Relaxed crystal structures

KNp2O6 (P4/mmm), relaxed in r2SCAN:
{"group": "P4/mmm", "cell": {"a": 4.195, "c": 8.378}, "sites": [["K", "1a", 0, 0, 0], ["Np", "2h", 0.5, 0.5, 0.2544], ["O", "1c", 0.5, 0.5, 0], ["O", "1d", 0.5, 0.5, 0.5], ["O", "4i", 0, 0.5, 0.2407]]}

HgCd4O5 (Cm), relaxed in r2SCAN:
{"group": "Cm", "cell": {"a": 5.808, "b": 3.362, "c": 28.284, "beta": 85.27}, "sites": [["Cd", "2a", 0.3174, 0, 0.0478], ["Cd", "2a", 0.9455, 0, 0.1433], ["Cd", "2a", 0.5734, 0, 0.2388], ["Cd", "2a", 0.2024, 0, 0.3343], ["Cd", "2a", 0.8033, 0, 0.6658], ["Cd", "2a", 0.4329, 0, 0.7613], ["Cd", "2a", 0.0612, 0, 0.8568], ["Cd", "2a", 0.6893, 0, 0.9523], ["Hg", "2a", 0.6762, 0, 0.4401], ["Hg", "2a", 0.6529, 0, 0.5578], ["O", "2a", 0.0034, 0, 0.0001], ["O", "2a", 0.6314, 0, 0.0955], ["O", "2a", 0.2598, 0, 0.191], ["O", "2a", 0.8866, 0, 0.2865], ["O", "2a", 0.5238, 0, 0.3787], ["O", "2a", 0.8621, 0, 0.4975], ["O", "2a", 0.4795, 0, 0.6218], ["O", "2a", 0.1188, 0, 0.7136], ["O", "2a", 0.7472, 0, 0.8091], ["O", "2a", 0.3753, 0, 0.9046]]}

HgCdO2 (Cm), relaxed in r2SCAN:
{"group": "Cm", "cell": {"a": 5.945, "b": 3.449, "c": 18.049, "beta": 93.89}, "sites": [["Cd", "2a", 0.353, 0, 0.0721], ["Cd", "2a", 0.4585, 0, 0.581], ["Cd", "2a", 0.6563, 0, 0.9261], ["Hg", "2a", 0.8954, 0, 0.2355], ["Hg", "2a", 0.9345, 0, 0.4174], ["Hg", "2a", 0.2219, 0, 0.7536], ["O", "2a", 0.0036, 0, -0.0007], ["O", "2a", 0.7062, 0, 0.139], ["O", "2a", 0.1121, 0, 0.3263], ["O", "2a", 0.7851, 0, 0.5137], ["O", "2a", 0.1347, 0, 0.6458], ["O", "2a", 0.3092, 0, 0.8614]]}

HgCdO2 (Cm), relaxed in r2SCAN:
{"group": "Cm", "cell": {"a": 5.979, "b": 3.472, "c": 30.708, "beta": 86.24}, "sites": [["Cd", "2a", 0.283, 0, 0.1508], ["Cd", "2a", 0.213, 0, 0.3547], ["Cd", "2a", 0.5184, 0, 0.4401], ["Cd", "2a", 0.4503, 0, 0.6441], ["Cd", "2a", 0.3838, 0, 0.8482], ["Hg", "2a", 0.1208, 0, 0.0535], ["Hg", "2a", 0.5825, 0, 0.2528], ["Hg", "2a", 0.1506, 0, 0.542], ["Hg", "2a", 0.7515, 0, 0.7462], ["Hg", "2a", 0.1565, 0, 0.9454], ["O", "2a", 0.3289, 0, -0.0006], ["O", "2a", 0.9527, 0, 0.1118], ["O", "2a", 0.6049, 0, 0.1883], ["O", "2a", 0.5596, 0, 0.3173], ["O", "2a", 0.8656, 0, 0.3974], ["O", "2a", 0.1718, 0, 0.4775], ["O", "2a", 0.129, 0, 0.6064], ["O", "2a", 0.7716, 0, 0.6818], ["O", "2a", 0.7309, 0, 0.8106], ["O", "2a", 0.0272, 0, 0.8871]]}

HgCdO2 (Cm), relaxed in HSE06:
{"group": "Cm", "cell": {"a": 5.999, "b": 3.48, "c": 18.161, "beta": 96.11}, "sites": [["Cd", "2a", 0.353, 0, 0.0721], ["Cd", "2a", 0.5207, 0, 0.5822], ["Cd", "2a", 0.6407, 0, 0.9274], ["Hg", "2a", 0.9002, 0, 0.2355], ["Hg", "2a", 0.9612, 0, 0.4184], ["Hg", "2a", 0.2471, 0, 0.7549], ["O", "2a", -0.0042, 0, -0.0001], ["O", "2a", 0.7145, 0, 0.1382], ["O", "2a", 0.1171, 0, 0.3268], ["O", "2a", 0.8396, 0, 0.5158], ["O", "2a", 0.2071, 0, 0.6463], ["O", "2a", 0.2865, 0, 0.8635]]}

HgCdO2 (Cm), relaxed in r2SCAN:
{"group": "Cm", "cell": {"a": 5.974, "b": 3.466, "c": 30.392, "beta": 87.64}, "sites": [["Cd", "2a", 0.2836, 0, 0.1492], ["Cd", "2a", 0.1182, 0, 0.3534], ["Cd", "2a", 0.434, 0, 0.4396], ["Cd", "2a", 0.2649, 0, 0.6438], ["Cd", "2a", 0.3426, 0, 0.8482], ["Hg", "2a", 0.7931, 0, 0.0526], ["Hg", "2a", 0.5364, 0, 0.2513], ["Hg", "2a", 1.0144, 0, 0.5416], ["Hg", "2a", 0.6396, 0, 0.746], ["Hg", "2a", 0.8135, 0, 0.9449], ["O", "2a", 0.6066, 0, -0.0011], ["O", "2a", 0.9512, 0, 0.1096], ["O", "2a", 0.6127, 0, 0.1874], ["O", "2a", 0.46, 0, 0.3153], ["O", "2a", 0.7762, 0, 0.3965], ["O", "2a", 0.0922, 0, 0.4777], ["O", "2a", 0.9369, 0, 0.6055], ["O", "2a", 0.5909, 0, 0.6821], ["O", "2a", 0.6876, 0, 0.81], ["O", "2a", 0.9938, 0, 0.8878]]}
